Relaxed structures from a DFT study of a free-standing (001) film of 6 cation layers cut from brookite (Pbca) TiO2; indexed on a 9.2 × 5.4 × 5.1 Å cell, at +2% biaxial strain, bare

They can include metastable forms, forms that only their symmetry keeps from distorting, and reference structures, such as a clean host or a free molecule. Many lattices were held, and may come from another functional. Learned potentials proposed many of the starting structures, and made any amorphous part.

A bulk crystal (TiO2), relaxed in r2SCAN+rVV10 with the lattice of the film's plane held:
{"group": "Pbca", "cell": {"a": 5.017, "b": 9.35, "c": 5.55}, "sites": [["O", "8c", 0.0359, 0.2321, 0.3846], ["O", "8c", 0.1866, 0.0113, 0.1472], ["Ti", "8c", 0.1352, 0.6289, 0.4147]]}

A film (48 O and 24 Ti atoms), relaxed in r2SCAN+rVV10:
72
Lattice="5.5502 0 0 0 9.3501 0 0 0 29.3" pbc="T T F"
O 0.767 1.879 7.006
O 3.543 2.804 7.006
O 5.147 6.715 7.433
O 2.372 7.319 7.433
Ti 4.719 1.666 7.803
Ti 1.945 3.017 7.803
O 3.962 0.097 8.438
O 1.188 4.586 8.437
Ti 1.137 6.478 8.431
Ti 3.912 7.555 8.431
O 4.92 2.317 9.448
O 2.145 2.365 9.448
O 2.931 6.627 9.746
O 0.155 7.405 9.746
Ti 3.329 1.12 10.437
Ti 0.554 3.561 10.437
O 4.782 4.751 10.583
O 2.008 9.281 10.586
O 4.774 0.148 11.181
O 1.998 4.533 11.182
Ti 3.507 5.82 11.364
Ti 0.731 8.211 11.364
O 3.365 2.144 11.968
O 0.591 2.535 11.966
O 4.89 6.828 12.308
O 2.115 7.204 12.308
Ti 5.047 1.148 12.856
Ti 2.271 3.531 12.855
O 3.591 4.777 13.084
O 0.816 9.253 13.085
O 3.597 0.102 13.713
O 0.822 4.577 13.713
Ti 5.082 5.916 13.948
Ti 2.306 8.113 13.949
O 4.883 2.176 14.477
O 2.109 2.506 14.478
O 3.435 6.849 14.822
O 0.66 7.179 14.823
Ti 3.238 1.242 15.351
Ti 0.462 3.439 15.352
O 4.722 4.778 15.587
O 1.947 9.252 15.588
O 4.728 0.102 16.215
O 1.952 4.578 16.216
Ti 3.272 5.824 16.445
Ti 0.497 8.207 16.445
O 3.429 2.15 16.992
O 0.654 2.526 16.992
O 4.953 6.819 17.334
O 2.179 7.21 17.333
Ti 4.813 1.143 17.936
Ti 2.037 3.535 17.937
O 3.546 4.821 18.119
O 0.77 9.206 18.119
O 3.536 0.073 18.715
O 0.762 4.603 18.717
Ti 4.99 5.794 18.863
Ti 2.215 8.234 18.864
O 5.389 1.949 19.554
O 2.613 2.727 19.554
O 0.624 7.037 19.852
O 3.4 6.988 19.852
Ti 1.632 1.798 20.868
Ti 4.407 2.875 20.87
O 4.356 4.767 20.864
O 1.583 9.256 20.862
Ti 3.601 6.337 21.497
Ti 0.826 7.688 21.497
O 3.172 2.035 21.867
O 0.397 2.637 21.868
O 2.002 6.549 22.294
O 4.778 7.475 22.294

A film (48 O and 24 Ti atoms), relaxed in r2SCAN+rVV10:
72
Lattice="5.5502 0 0 0 9.3501 0 0 0 29.4" pbc="T T F"
O 3.347 2.225 6.994
O 0.571 2.451 6.992
Ti 1.871 1.488 7.759
Ti 4.647 3.19 7.761
O 4.119 4.969 7.799
O 1.348 9.057 7.799
O 3.571 0.134 8.861
O 0.789 4.535 8.857
Ti 4.96 5.812 9.195
Ti 2.186 8.212 9.194
O 1.93 2.202 9.521
O 4.704 2.472 9.521
O 3.334 6.76 9.841
O 0.56 7.263 9.843
Ti 3.453 1.169 10.331
Ti 0.676 3.5 10.33
O 4.743 4.832 10.726
O 1.968 9.193 10.725
O 4.777 0.152 11.296
O 1.999 4.523 11.293
Ti 3.265 5.879 11.61
Ti 0.491 8.142 11.61
O 3.442 2.17 12.109
O 0.667 2.503 12.107
O 4.882 6.872 12.435
O 2.107 7.155 12.434
Ti 5.093 1.27 12.935
Ti 2.317 3.401 12.932
O 3.583 4.792 13.191
O 0.809 9.232 13.194
O 3.592 0.102 13.831
O 0.816 4.572 13.83
Ti 5.088 5.848 14.084
Ti 2.313 8.177 14.085
O 4.91 2.169 14.606
O 2.135 2.508 14.607
O 3.402 6.849 14.952
O 0.627 7.174 14.954
Ti 3.275 1.227 15.48
Ti 0.5 3.451 15.48
O 4.727 4.778 15.706
O 1.952 9.248 15.707
O 4.729 0.1 16.338
O 1.954 4.576 16.338
Ti 3.261 5.857 16.557
Ti 0.486 8.17 16.556
O 3.436 2.15 17.116
O 0.661 2.524 17.116
O 4.934 6.817 17.454
O 2.159 7.21 17.452
Ti 4.83 1.143 18.058
Ti 2.054 3.533 18.058
O 3.543 4.815 18.239
O 0.768 9.21 18.239
O 3.536 0.075 18.83
O 0.762 4.6 18.832
Ti 4.984 5.774 18.988
Ti 2.209 8.251 18.988
O 5.383 1.949 19.684
O 2.607 2.726 19.684
O 0.607 7.035 19.969
O 3.382 6.989 19.969
Ti 1.63 1.799 20.998
Ti 4.405 2.876 20.998
O 4.355 4.77 20.974
O 1.58 9.255 20.973
Ti 3.59 6.339 21.611
Ti 0.815 7.686 21.611
O 3.168 2.036 21.998
O 0.392 2.638 21.998
O 1.991 6.546 22.408
O 4.766 7.479 22.408

A film (48 O and 24 Ti atoms), relaxed in r2SCAN+rVV10:
72
Lattice="5.5502 0 0 0 9.3501 0 0 0 29.3" pbc="T T F"
O 0.751 1.858 7.015
O 3.526 2.788 7.014
O 5.13 6.7 7.428
O 2.356 7.299 7.427
Ti 4.701 1.647 7.81
Ti 1.926 3 7.809
O 3.941 0.079 8.44
O 1.168 4.57 8.436
Ti 1.119 6.461 8.427
Ti 3.893 7.537 8.428
O 4.901 2.297 9.455
O 2.126 2.351 9.456
O 2.913 6.61 9.743
O 0.138 7.388 9.744
Ti 3.309 1.103 10.442
Ti 0.535 3.543 10.442
O 4.762 4.734 10.586
O 1.987 9.264 10.589
O 4.754 0.13 11.184
O 1.979 4.518 11.184
Ti 3.486 5.803 11.364
Ti 0.709 8.193 11.365
O 3.347 2.128 11.972
O 0.573 2.519 11.97
O 4.873 6.812 12.308
O 2.097 7.188 12.308
Ti 5.029 1.131 12.859
Ti 2.255 3.516 12.857
O 3.574 4.762 13.085
O 0.798 9.237 13.086
O 3.579 0.087 13.714
O 0.805 4.562 13.713
Ti 5.064 5.9 13.948
Ti 2.287 8.098 13.949
O 4.866 2.161 14.478
O 2.091 2.491 14.48
O 3.419 6.835 14.821
O 0.643 7.164 14.823
Ti 3.219 1.226 15.352
Ti 0.444 3.425 15.351
O 4.705 4.763 15.586
O 1.928 9.239 15.586
O 4.708 0.089 16.215
O 1.937 4.564 16.215
Ti 3.255 5.811 16.444
Ti 0.475 8.192 16.443
O 3.412 2.14 16.992
O 0.638 2.513 16.992
O 4.936 6.806 17.331
O 2.162 7.199 17.327
Ti 4.8 1.133 17.936
Ti 2.027 3.52 17.932
O 3.53 4.808 18.117
O 0.752 9.196 18.116
O 3.52 0.064 18.711
O 0.748 4.592 18.713
Ti 4.978 5.779 18.861
Ti 2.199 8.224 18.857
O 5.371 1.94 19.557
O 2.597 2.718 19.556
O 0.607 7.032 19.845
O 3.38 6.98 19.845
Ti 1.621 1.794 20.874
Ti 4.396 2.871 20.872
O 4.344 4.764 20.858
O 1.567 9.253 20.863
Ti 3.58 6.332 21.49
Ti 0.805 7.684 21.49
O 3.159 2.034 21.873
O 0.384 2.636 21.871
O 1.981 6.544 22.286
O 4.755 7.474 22.284

A film (48 O and 24 Ti atoms), relaxed in r2SCAN+rVV10:
72
Lattice="5.5502 0 0 0 9.3501 0 0 0 29.3" pbc="T T F"
O 0.771 1.876 7.012
O 3.546 2.803 7.012
O 5.147 6.711 7.436
O 2.372 7.318 7.435
Ti 4.723 1.665 7.809
Ti 1.948 3.015 7.809
O 3.965 0.096 8.442
O 1.19 4.584 8.442
Ti 1.138 6.476 8.434
Ti 3.913 7.554 8.434
O 4.925 2.316 9.453
O 2.15 2.364 9.453
O 2.933 6.626 9.748
O 0.158 7.405 9.748
Ti 3.332 1.119 10.44
Ti 0.557 3.564 10.439
O 4.786 4.753 10.587
O 2.013 9.279 10.589
O 4.779 0.148 11.184
O 2.003 4.535 11.184
Ti 3.509 5.822 11.368
Ti 0.733 8.21 11.368
O 3.37 2.144 11.97
O 0.596 2.536 11.968
O 4.895 6.829 12.31
O 2.12 7.203 12.31
Ti 5.054 1.15 12.856
Ti 2.278 3.531 12.855
O 3.597 4.778 13.085
O 0.822 9.253 13.086
O 3.603 0.103 13.713
O 0.827 4.578 13.713
Ti 5.088 5.916 13.95
Ti 2.313 8.115 13.951
O 4.889 2.178 14.476
O 2.114 2.506 14.478
O 3.442 6.85 14.822
O 0.667 7.179 14.823
Ti 3.243 1.242 15.35
Ti 0.468 3.44 15.351
O 4.728 4.779 15.587
O 1.953 9.253 15.587
O 4.734 0.103 16.214
O 1.959 4.578 16.214
Ti 3.277 5.826 16.445
Ti 0.502 8.206 16.444
O 3.436 2.153 16.991
O 0.66 2.527 16.99
O 4.96 6.82 17.332
O 2.185 7.211 17.33
Ti 4.823 1.146 17.932
Ti 2.048 3.534 17.932
O 3.553 4.822 18.116
O 0.777 9.208 18.117
O 3.544 0.077 18.71
O 0.77 4.604 18.712
Ti 4.999 5.792 18.86
Ti 2.224 8.238 18.86
O 5.398 1.951 19.552
O 2.622 2.729 19.552
O 0.631 7.039 19.847
O 3.407 6.991 19.847
Ti 1.644 1.801 20.867
Ti 4.419 2.878 20.867
O 4.366 4.771 20.857
O 1.592 9.259 20.857
Ti 3.609 6.34 21.491
Ti 0.834 7.691 21.492
O 3.184 2.037 21.866
O 0.408 2.642 21.866
O 2.011 6.551 22.288
O 4.785 7.479 22.288
